Relaxed structures from a DFT study of O on P's site in InP (F-43m)

They can include metastable forms and reference structures, such as a clean host or a free molecule. Learned potentials proposed many of the starting structures, and made any amorphous part.

A periodic cell (In128OP127, charge +1), relaxed in HSE06:
256
Lattice="-11.8042 11.8042 11.8042 11.8042 -11.8042 11.8042 11.8042 11.8042 -11.8042" pbc="T T T"
P 7.379 7.377 -7.375
P 10.325 10.33 -7.382
In 5.906 5.898 -5.899
In 11.803 5.904 -5.904
In 14.75 8.85 -5.907
In 8.853 8.855 -5.9
In 5.904 11.805 -5.9
In 11.802 11.803 -5.902
In 8.851 14.754 -5.902
P 13.278 4.429 -4.426
P 4.426 7.378 -4.427
P 10.328 7.378 -4.427
P 7.388 10.339 -4.424
P 13.278 10.326 -4.428
P 4.426 13.28 -4.427
P 7.374 16.229 -4.428
In 11.802 2.953 -2.952
In 17.703 2.959 -2.954
In 8.853 5.9 -2.953
In 5.906 8.858 -2.955
In 8.868 11.82 -2.952
In 14.75 5.906 -2.947
In 11.803 8.851 -2.949
In 5.9 14.755 -2.949
In 2.954 17.702 -2.947
P 7.378 1.479 -1.472
P 13.277 1.476 -1.474
P 4.425 4.425 -1.479
P 10.325 4.426 -1.472
P 16.229 4.429 -1.474
P 7.379 7.379 -1.479
P 13.269 7.375 -1.465
P 4.427 10.33 -1.478
P 10.332 10.333 -1.475
P 1.474 13.276 -1.472
P 7.381 13.284 -1.475
P 4.423 16.221 -1.465
P 1.478 19.181 -1.474
In 5.901 0.016 0.015
In 11.8 0.003 0.003
In 2.951 2.95 -0.002
In 20.652 2.944 -0.005
In 8.848 2.956 0.007
In 14.755 2.953 0.001
In 5.899 5.905 -0.008
In 11.788 5.903 0.016
In 2.953 8.851 -0.008
In 8.854 8.853 -0.002
In 14.753 8.851 0.001
In 0.004 11.8 0.007
In 5.902 11.806 -0.002
In 2.951 14.74 0.015
In 0.001 17.707 0.001
In 5.9 17.705 0.001
P 16.232 1.448 1.448
P 7.378 -1.471 1.479
P 13.277 -1.474 1.475
P 4.428 1.503 1.502
P 10.324 1.479 1.479
P 22.129 1.472 1.471
P 1.473 4.425 1.475
P 7.367 4.437 1.485
P 13.275 4.426 1.479
P 19.182 4.423 1.472
P -1.449 7.38 1.502
P 4.426 7.378 1.474
P 10.301 7.376 1.503
P 1.485 10.318 1.485
P 7.379 10.33 1.475
P -1.472 13.276 1.479
P 4.424 13.253 1.502
P 1.474 16.227 1.479
P 1.471 22.134 1.472
In 2.951 -0.001 2.949
In 20.652 -0.004 2.943
In -0.004 2.948 2.948
In 17.705 2.935 2.935
In 2.948 5.9 2.94
In 5.904 8.856 2.94
In 11.805 8.853 2.949
In 8.856 11.808 2.948
In 5.901 14.757 2.949
In -0.016 20.657 2.935
In 11.802 -2.951 2.952
In 17.703 -2.953 2.959
In 8.848 0.007 2.955
In 14.755 0.002 2.952
In 5.901 2.989 2.989
In 11.796 2.956 2.955
In 8.815 5.903 2.989
In 14.757 5.9 2.95
In 0.038 8.852 2.989
In -2.944 11.8 2.955
In 2.952 11.766 2.988
In 0.004 14.748 2.955
In -2.95 17.707 2.952
In 2.949 17.708 2.95
P 13.278 -4.425 4.429
P 4.425 -1.478 4.425
P 10.325 -1.471 4.425
P 16.229 -1.474 4.429
P 1.473 1.476 4.425
P 7.367 1.486 4.437
P 13.275 1.479 4.425
P 19.182 1.472 4.422
P -1.476 4.425 4.425
P 10.318 4.437 4.437
P 16.233 4.416 4.416
P 13.282 7.379 4.425
P -1.466 10.318 4.437
P 10.328 10.33 4.425
P -4.423 13.276 4.425
P 1.485 13.27 4.437
P 7.379 13.28 4.425
P -1.473 16.227 4.425
P 4.427 16.234 4.425
P 1.465 19.185 4.416
P 4.409 4.488 4.487
P 1.536 7.361 4.488
P 7.316 7.395 4.487
P 4.442 10.268 4.488
In 5.906 -5.898 5.897
In 11.803 -5.904 5.904
In 8.853 -2.953 5.9
In 14.75 -2.946 5.906
In 5.899 -0.007 5.904
In 11.788 0.016 5.902
In 2.948 2.94 5.899
In 8.815 2.989 5.903
In 14.757 2.95 5.9
In -0.012 5.9 5.899
In 11.811 5.905 5.904
In 17.702 5.898 5.897
In -2.959 8.851 5.904
In 8.864 8.856 5.9
In 0.037 11.766 5.903
In 5.904 11.815 5.899
In -2.936 14.74 5.902
In 2.953 14.763 5.905
In 5.788 6.016 6.015
In 3.064 8.739 6.016
P 7.379 -7.375 7.376
P 4.426 -4.426 7.377
P 10.328 -4.426 7.377
P 7.379 -1.478 7.379
P 13.269 -1.465 7.375
P -1.449 1.503 7.38
P 4.426 1.474 7.378
P 10.301 1.503 7.375
P 13.282 4.425 7.379
P 1.536 4.488 7.36
P 7.316 4.488 7.394
P -7.378 7.378 7.377
P -1.478 7.378 7.378
O 4.426 7.378 7.377
P 10.33 7.378 7.377
P -4.43 10.33 7.379
P 1.536 10.268 7.394
P 7.316 10.268 7.36
P -7.378 13.28 7.377
P -1.449 13.253 7.375
P 4.426 13.281 7.377
P 10.301 13.253 7.379
P -4.417 16.221 7.375
In 3.063 6.015 8.74
In 5.788 8.74 8.739
In 14.75 -5.906 8.849
In 8.853 -5.9 8.855
In 5.906 -2.955 8.857
In 11.803 -2.949 8.851
In 2.953 -0.008 8.85
In 8.854 -0.001 8.853
In 14.753 0.001 8.851
In 5.904 2.94 8.855
In 11.805 2.95 8.853
In 0.038 2.989 8.852
In -2.959 5.905 8.85
In 8.864 5.899 8.855
In -5.906 8.858 8.857
In -0.012 8.856 8.855
In 11.811 8.851 8.85
In -8.852 11.805 8.855
In -2.953 11.806 8.853
In 2.948 11.816 8.856
In 8.815 11.766 8.852
In -5.901 14.755 8.851
P 10.325 -7.382 10.329
P 7.388 -4.424 10.339
P 13.278 -4.428 10.326
P 4.427 -1.478 10.33
P 10.332 -1.474 10.332
P 1.485 1.486 10.318
P 7.379 1.476 10.33
P -1.466 4.437 10.318
P 10.328 4.425 10.33
P 4.443 4.488 10.267
P -4.43 7.379 10.33
P 1.536 7.395 10.267
P 7.316 7.36 10.267
P -7.375 10.339 10.339
P -1.476 10.33 10.33
P 4.409 10.267 10.267
P 10.318 10.318 10.318
P 7.367 13.27 10.318
In 5.904 -5.9 11.805
In 11.802 -5.902 11.802
In 8.868 -2.951 11.82
In 0.004 0.008 11.799
In 5.901 -0.001 11.805
In 8.856 2.948 11.807
In -2.944 2.956 11.799
In 2.952 2.989 11.766
In 0.037 5.903 11.766
In 5.904 5.9 11.815
In -8.852 8.855 11.805
In -2.953 8.853 11.805
In 2.948 8.856 11.816
In 8.814 8.852 11.766
In 5.9 11.766 11.766
In 11.796 11.8 11.799
P 4.426 -4.426 13.279
P 1.474 -1.471 13.276
P 7.381 -1.474 13.283
P -1.472 1.479 13.276
P 4.424 1.503 13.252
P -4.423 4.426 13.276
P 1.485 4.437 13.27
P 7.379 4.425 13.279
P -7.378 7.378 13.279
P -1.449 7.376 13.252
P 4.426 7.378 13.281
P 10.301 7.38 13.252
P 7.367 10.318 13.27
In 2.951 0.016 14.739
In 0.004 2.956 14.747
In -2.936 5.903 14.739
In 8.851 -5.902 14.754
In 5.9 -2.949 14.754
In 5.901 2.95 14.756
In 2.953 5.905 14.763
In -5.901 8.852 14.754
P 7.374 -4.428 16.229
P 4.424 -1.465 16.22
P 1.474 1.479 16.226
P -1.473 4.426 16.226
P 4.427 4.425 16.233
P -4.417 7.375 16.22
In 2.954 -2.946 17.702
In 0.001 0.001 17.706
In 5.9 0.001 17.704
In -2.95 2.953 17.706
In 2.949 2.95 17.708
P 1.478 -1.474 19.18
P 1.465 4.416 19.184
In -0.016 2.935 20.656
P 1.471 1.472 22.133

A periodic cell (In128OP127, net moment 1 μB), relaxed in HSE06:
256
Lattice="-11.8042 11.8042 11.8042 11.8042 -11.8042 11.8042 11.8042 11.8042 -11.8042" pbc="T T T"
P 13.276 10.33 -10.331
P 7.378 7.377 -7.378
P 10.326 10.33 -7.381
P 7.379 13.278 -7.381
In 5.905 5.899 -5.901
In 11.803 5.902 -5.903
In 8.853 8.855 -5.902
In 14.752 8.852 -5.905
In 5.903 11.805 -5.902
P 13.279 4.427 -4.426
P 4.426 7.378 -4.426
P 10.328 7.378 -4.427
P 7.384 10.336 -4.425
P 4.426 13.28 -4.427
In 11.803 2.949 -2.95
In 5.903 2.951 -2.951
In 8.853 5.901 -2.951
In 5.905 8.857 -2.952
In 2.949 11.805 -2.951
In 8.866 11.817 -2.953
In 5.902 14.756 -2.95
In 14.752 5.903 -2.948
In 11.804 8.854 -2.95
In 2.951 17.703 -2.948
P 7.379 1.477 -1.473
P 4.426 4.426 -1.475
P 10.326 4.425 -1.472
P 16.23 4.427 -1.475
P 1.475 7.377 -1.475
P 7.378 7.379 -1.476
P 13.272 7.376 -1.468
P 4.427 10.33 -1.476
P 10.33 10.332 -1.474
P 1.473 13.278 -1.473
P 7.381 13.282 -1.475
P 4.424 16.224 -1.469
P 1.474 19.181 -1.476
In 5.9 0.012 0.012
In 11.803 0.001 0.001
In 14.754 2.949 0.001
In 20.652 2.943 -0.005
In 2.95 2.951 0.002
In 8.848 2.956 0.008
In -0.001 5.902 0.002
In 5.898 5.906 0.001
In 11.791 5.904 0.013
In 2.955 8.85 0.001
In 8.853 8.854 0.002
In 0.004 11.8 0.007
In 5.903 11.805 0.002
In 2.952 14.743 0.012
P 7.379 -1.473 1.477
P 4.429 1.496 1.496
P 10.326 1.478 1.478
P 16.233 1.454 1.454
P 22.13 1.473 1.473
P 1.476 4.428 1.478
P 7.37 4.434 1.485
P 13.276 4.426 1.478
P -1.455 7.381 1.497
P 4.426 7.378 1.481
P 10.307 7.375 1.497
P 1.483 10.322 1.484
P 7.376 10.329 1.478
P -1.474 13.278 1.478
P 4.423 13.259 1.496
P 1.473 16.228 1.477
In 11.804 -2.951 2.948
In 14.754 0 2.949
In 20.652 -0.005 2.943
In -0.002 2.95 2.949
In 17.704 2.938 2.938
In 8.854 11.806 2.949
In -0.013 20.656 2.938
In 5.903 -2.951 2.951
In 2.95 0.002 2.95
In 8.848 0.007 2.955
In 5.895 2.988 2.987
In 11.796 2.956 2.956
In -2.949 5.902 2.951
In 2.949 5.901 2.958
In 8.816 5.909 2.988
In 14.754 5.901 2.951
In 0.037 8.847 2.987
In 5.904 8.856 2.958
In 11.801 8.855 2.951
In -2.944 11.799 2.956
In 2.958 11.768 2.987
In 0.004 14.748 2.956
In 5.902 14.754 2.95
In 2.949 17.706 2.951
P 13.279 -4.426 4.426
P 4.425 -1.476 4.426
P 10.327 -1.473 4.425
P 16.23 -1.475 4.427
P 1.476 1.479 4.427
P 7.37 1.484 4.433
P 13.276 1.477 4.425
P -1.473 4.428 4.427
P 10.319 4.434 4.434
P 16.232 4.42 4.419
P -4.427 7.377 4.426
P 13.279 7.379 4.426
P -1.466 10.321 4.434
P 10.325 10.329 4.427
P -4.424 13.278 4.425
P 1.482 13.271 4.434
P 7.377 13.277 4.427
P -1.474 16.228 4.425
P 4.427 16.231 4.426
P 1.468 19.184 4.419
P 4.426 4.482 4.481
P 1.53 7.377 4.481
P 7.322 7.379 4.481
P 4.427 10.274 4.481
In 5.905 -5.901 5.899
In 11.804 -5.903 5.902
In 8.853 -2.951 5.901
In 14.752 -2.948 5.903
In -0.001 0.003 5.901
In 5.898 0.001 5.905
In 11.791 0.012 5.903
In -2.949 2.951 5.901
In 2.949 2.959 5.9
In 8.816 2.988 5.908
In 14.754 2.951 5.901
In 0.007 5.901 5.899
In 11.802 5.906 5.905
In 17.704 5.899 5.899
In -2.95 8.85 5.906
In 8.845 8.856 5.9
In -5.902 11.804 5.901
In 0.037 11.768 5.909
In 5.904 11.797 5.9
In -2.939 14.743 5.904
In 2.954 14.754 5.906
In 5.758 6.046 6.045
In 3.094 8.711 6.045
P 7.378 -7.377 7.377
P 4.426 -4.427 7.378
P 10.328 -4.427 7.378
P 1.475 -1.475 7.377
P 7.378 -1.476 7.378
P 13.272 -1.468 7.376
P -1.454 1.497 7.38
P 4.427 1.482 7.377
P 10.307 1.497 7.374
P -4.427 4.427 7.377
P 13.279 4.426 7.378
P 1.53 4.482 7.376
P 7.323 4.482 7.378
P -7.378 7.378 7.377
P -1.47 7.378 7.377
O 4.426 7.379 7.377
P 10.322 7.378 7.377
P -4.427 10.329 7.378
P 1.53 10.274 7.378
P 7.322 10.274 7.376
P -7.378 13.28 7.378
P -1.455 13.259 7.374
P 4.426 13.274 7.378
P 10.307 13.259 7.381
P -4.42 16.224 7.376
In 3.095 6.046 8.709
In 5.759 8.71 8.709
In 2.955 0.001 8.849
In 0.037 2.988 8.846
In -2.95 5.906 8.849
In 11.802 8.849 8.849
In 8.816 11.768 8.846
In 5.898 14.755 8.849
In 8.853 -5.902 8.855
In 14.752 -5.905 8.852
In 5.905 -2.952 8.856
In 11.804 -2.95 8.853
In 8.853 0.002 8.853
In 5.904 2.959 8.854
In 11.801 2.951 8.853
In 8.845 5.9 8.854
In -5.904 8.856 8.856
In 0.007 8.855 8.855
In -8.854 11.804 8.854
In -2.949 11.804 8.854
In 2.949 11.797 8.855
P 13.276 -10.331 10.33
P 10.326 -7.381 10.33
P 7.384 -4.425 10.336
P 4.427 -1.475 10.329
P 10.33 -1.474 10.332
P 1.483 1.485 10.321
P 7.376 1.479 10.327
P -1.466 4.435 10.32
P 10.325 4.428 10.327
P 4.428 4.481 10.273
P -4.427 7.378 10.328
P 1.531 7.379 10.273
P 7.322 7.377 10.273
P -7.376 10.336 10.335
P -1.472 10.328 10.327
P 4.426 10.274 10.274
P 10.319 10.321 10.321
P 1.476 13.277 10.328
P 7.37 13.271 10.321
In 5.903 -5.902 11.804
In 2.949 -2.951 11.804
In 8.865 -2.952 11.817
In 0.005 0.008 11.799
In 5.902 0.002 11.804
In 8.854 2.95 11.805
In -2.943 2.957 11.799
In 2.958 2.988 11.767
In -5.902 5.901 11.804
In 0.037 5.909 11.767
In 5.904 5.9 11.797
In 11.801 5.902 11.804
In 8.816 8.846 11.767
In -8.854 8.854 11.804
In -2.949 8.853 11.804
In 2.949 8.855 11.796
In 5.895 11.768 11.767
In 11.796 11.799 11.799
P 7.379 -7.38 13.278
P 4.426 -4.426 13.28
P 1.474 -1.472 13.277
P 7.38 -1.474 13.282
P -1.473 1.479 13.277
P 4.423 1.497 13.258
P -4.424 4.426 13.277
P 1.483 4.434 13.27
P 7.376 4.427 13.276
P -7.378 7.378 13.279
P -1.454 7.374 13.258
P 4.426 7.378 13.273
P 10.307 7.381 13.258
P 1.476 10.327 13.276
P 7.369 10.321 13.27
In 2.952 0.013 14.742
In 0.005 2.956 14.747
In -2.938 5.904 14.742
In 5.902 -2.949 14.755
In 5.902 2.951 14.753
In 2.955 5.906 14.754
In 8.853 5.901 14.753
In 5.898 8.849 14.754
P 4.424 -1.468 16.223
P 1.474 1.478 16.228
P -1.474 4.425 16.227
P 4.427 4.426 16.231
P -4.42 7.376 16.223
In 2.952 -2.948 17.703
In -0.003 0.001 17.705
In -2.951 2.949 17.706
In 2.949 2.951 17.706
P 1.475 -1.475 19.181
P 1.468 4.42 19.184
In -0.013 2.938 20.656

A periodic cell (In128OP127, charge +1), relaxed in DD-r2SCAN (10.3% exact exchange):
256
Lattice="-11.784 11.784 11.784 11.784 -11.784 11.784 11.784 11.784 -11.784" pbc="T T T"
P 7.366 7.364 -7.362
P 10.307 10.312 -7.369
In 5.896 5.887 -5.888
In 11.783 5.894 -5.894
In 8.838 8.84 -5.89
In 14.725 8.834 -5.897
In 5.893 11.785 -5.89
In 11.782 11.782 -5.892
In 8.836 14.728 -5.892
P 13.255 4.422 -4.418
P 4.418 7.365 -4.419
P 10.31 7.365 -4.419
P 7.376 10.322 -4.416
P 13.255 10.308 -4.42
P 4.418 13.257 -4.419
P 7.361 16.201 -4.42
In 11.782 2.948 -2.946
In 17.673 2.954 -2.949
In 8.838 5.89 -2.948
In 14.725 5.896 -2.941
In 5.896 8.843 -2.95
In 11.783 8.836 -2.944
In 8.854 11.801 -2.946
In 5.889 14.729 -2.944
In 2.95 17.671 -2.941
P 7.365 1.477 -1.469
P 13.254 1.473 -1.471
P 4.417 4.417 -1.476
P 10.307 4.418 -1.468
P 16.201 4.422 -1.471
P 7.366 7.366 -1.476
P 13.245 7.362 -1.462
P 4.42 10.313 -1.476
P 10.314 10.315 -1.472
P 1.472 13.253 -1.468
P 7.369 13.261 -1.472
P 4.416 16.192 -1.462
P 1.475 19.148 -1.471
In 5.891 0.017 0.017
In 11.78 0.003 0.004
In 2.946 2.944 -0.002
In 14.73 2.948 0.002
In 20.617 2.938 -0.005
In 8.833 2.951 0.008
In 5.889 5.895 -0.008
In 11.767 5.893 0.017
In 2.948 8.835 -0.008
In 8.839 8.838 -0.001
In 14.727 8.836 0.001
In 0.004 11.779 0.008
In 5.891 11.786 -0.002
In 2.946 14.713 0.017
In 0.001 17.676 0.002
In 5.889 17.674 0.001
P 16.205 1.445 1.445
P 7.365 -1.469 1.477
P 13.254 -1.471 1.474
P 4.421 1.501 1.501
P 10.306 1.477 1.477
P 22.09 1.469 1.469
P 1.47 4.417 1.473
P 7.354 4.43 1.483
P 13.252 4.418 1.477
P 19.149 4.415 1.469
P -1.445 7.367 1.501
P 4.418 7.365 1.472
P 10.282 7.363 1.501
P 1.483 10.3 1.483
P 7.366 10.313 1.473
P 4.416 13.229 1.502
P -1.47 13.253 1.477
P 1.472 16.199 1.477
P 1.468 22.096 1.469
In 5.893 -2.948 2.945
In 11.782 -2.946 2.948
In 2.946 -0.002 2.945
In 14.73 0.002 2.948
In 20.617 -0.005 2.938
In -0.004 2.943 2.943
In 17.675 2.929 2.929
In 2.942 5.889 2.934
In 14.731 5.89 2.945
In 5.894 8.841 2.934
In 11.785 8.838 2.944
In 8.841 11.787 2.943
In 5.891 14.732 2.945
In -2.945 17.676 2.948
In 2.944 17.678 2.945
In -0.017 20.622 2.93
In 17.673 -2.949 2.954
In 8.832 0.008 2.951
In 5.89 2.986 2.986
In 11.776 2.951 2.951
In 8.798 5.893 2.986
In 0.039 8.837 2.986
In 2.947 11.744 2.986
In -2.939 11.779 2.951
In 0.004 14.722 2.951
P 13.255 -4.418 4.422
P 4.417 -1.476 4.418
P 10.307 -1.469 4.418
P 16.201 -1.471 4.422
P 1.47 1.473 4.417
P 7.354 1.483 4.43
P 13.252 1.477 4.418
P 19.149 1.469 4.415
P -1.474 4.417 4.417
P 10.301 4.43 4.43
P 16.205 4.408 4.408
P 13.259 7.366 4.418
P -1.464 10.3 4.43
P 10.311 10.313 4.417
P 1.483 13.247 4.43
P -4.415 13.253 4.418
P 7.366 13.257 4.417
P -1.47 16.199 4.418
P 4.42 16.206 4.418
P 1.461 19.152 4.408
P 4.401 4.482 4.482
P 1.535 7.348 4.482
P 7.301 7.382 4.482
P 4.435 10.248 4.482
In 5.896 -5.888 5.887
In 11.783 -5.894 5.894
In 8.838 -2.948 5.89
In 14.725 -2.941 5.896
In 5.889 -0.008 5.895
In 11.767 0.017 5.893
In 2.942 2.934 5.889
In 14.731 2.945 5.89
In 8.798 2.986 5.894
In -0.012 5.889 5.889
In 11.791 5.895 5.895
In 17.671 5.887 5.887
In -2.955 8.835 5.895
In 8.849 8.841 5.889
In 0.039 11.744 5.894
In 5.894 11.796 5.889
In -2.93 14.713 5.893
In 2.948 14.738 5.895
In 5.774 6.009 6.01
In 3.063 8.72 6.01
P 1.535 4.482 7.348
P 7.301 10.248 7.348
P 7.366 -7.362 7.364
P 4.418 -4.419 7.365
P 10.31 -4.419 7.365
P 7.366 -1.476 7.367
P 13.245 -1.462 7.362
P -1.445 1.501 7.367
P 4.418 1.472 7.365
P 10.282 1.501 7.363
P 13.259 4.417 7.366
P 7.301 4.482 7.382
P -7.366 7.365 7.365
P -1.475 7.365 7.365
O 4.418 7.365 7.365
P 10.312 7.365 7.365
P 1.535 10.248 7.382
P -4.422 10.313 7.366
P -1.445 13.229 7.363
P 10.282 13.229 7.367
P -7.366 13.257 7.365
P 4.418 13.258 7.365
P -4.408 16.192 7.362
In 3.063 6.009 8.721
In 5.774 8.721 8.721
In 8.838 -5.89 8.84
In 14.725 -5.897 8.834
In 5.896 -2.95 8.843
In 11.783 -2.944 8.836
In 2.948 -0.008 8.835
In 8.839 -0.002 8.838
In 14.728 0.001 8.836
In 5.894 2.934 8.841
In 11.785 2.944 8.838
In 0.039 2.986 8.837
In -2.955 5.895 8.835
In 8.849 5.889 8.841
In -5.897 8.843 8.843
In -0.012 8.841 8.841
In 11.791 8.835 8.835
In 8.798 11.744 8.837
In -8.837 11.785 8.84
In -2.948 11.786 8.838
In 2.942 11.796 8.841
In -5.891 14.729 8.836
P 4.436 4.482 10.248
P 7.302 7.348 10.248
P 1.535 7.382 10.248
P 4.401 10.248 10.248
P 10.307 -7.369 10.312
P 7.375 -4.416 10.322
P 13.255 -4.42 10.308
P 4.42 -1.476 10.313
P 10.314 -1.472 10.315
P 1.483 1.483 10.301
P 7.366 1.473 10.313
P -1.464 4.43 10.301
P 10.311 4.417 10.313
P -4.423 7.366 10.313
P -7.363 10.322 10.322
P -1.474 10.313 10.313
P 10.301 10.3 10.3
P 7.354 13.247 10.3
In 2.947 2.986 11.745
In 0.039 5.894 11.745
In 8.798 8.837 11.745
In 5.89 11.744 11.745
In 5.893 -5.89 11.785
In 11.782 -5.892 11.782
In 8.854 -2.946 11.801
In 0.004 0.008 11.779
In 5.891 -0.002 11.786
In 8.841 2.943 11.788
In -2.939 2.951 11.779
In 5.895 5.889 11.796
In -8.836 8.84 11.785
In -2.948 8.838 11.786
In 2.943 8.841 11.796
In 11.776 11.779 11.779
P 4.416 1.501 13.229
P 1.483 4.43 13.247
P -1.445 7.363 13.229
P 10.282 7.367 13.229
P 7.354 10.3 13.247
P 4.418 -4.419 13.257
P 1.471 -1.469 13.253
P 7.369 -1.472 13.261
P -1.47 1.477 13.253
P -4.415 4.418 13.253
P 7.366 4.417 13.258
P -7.366 7.365 13.257
P 4.418 7.365 13.259
In 8.836 -5.892 14.728
In 5.889 -2.944 14.729
In 2.946 0.017 14.713
In 5.891 2.944 14.732
In 0.004 2.951 14.722
In -2.93 5.893 14.714
In 2.948 5.895 14.738
P 7.361 -4.42 16.201
P 4.416 -1.462 16.192
P 1.472 1.477 16.199
P -1.47 4.418 16.199
P 4.42 4.417 16.206
P -4.409 7.362 16.192
In 2.95 -2.941 17.671
In 0.001 0.002 17.676
In 5.889 0.001 17.674
In -2.945 2.948 17.676
In 2.943 2.945 17.678
P 1.475 -1.471 19.148
P 1.461 4.408 19.152
In -0.017 2.929 20.621
P 1.468 1.469 22.096
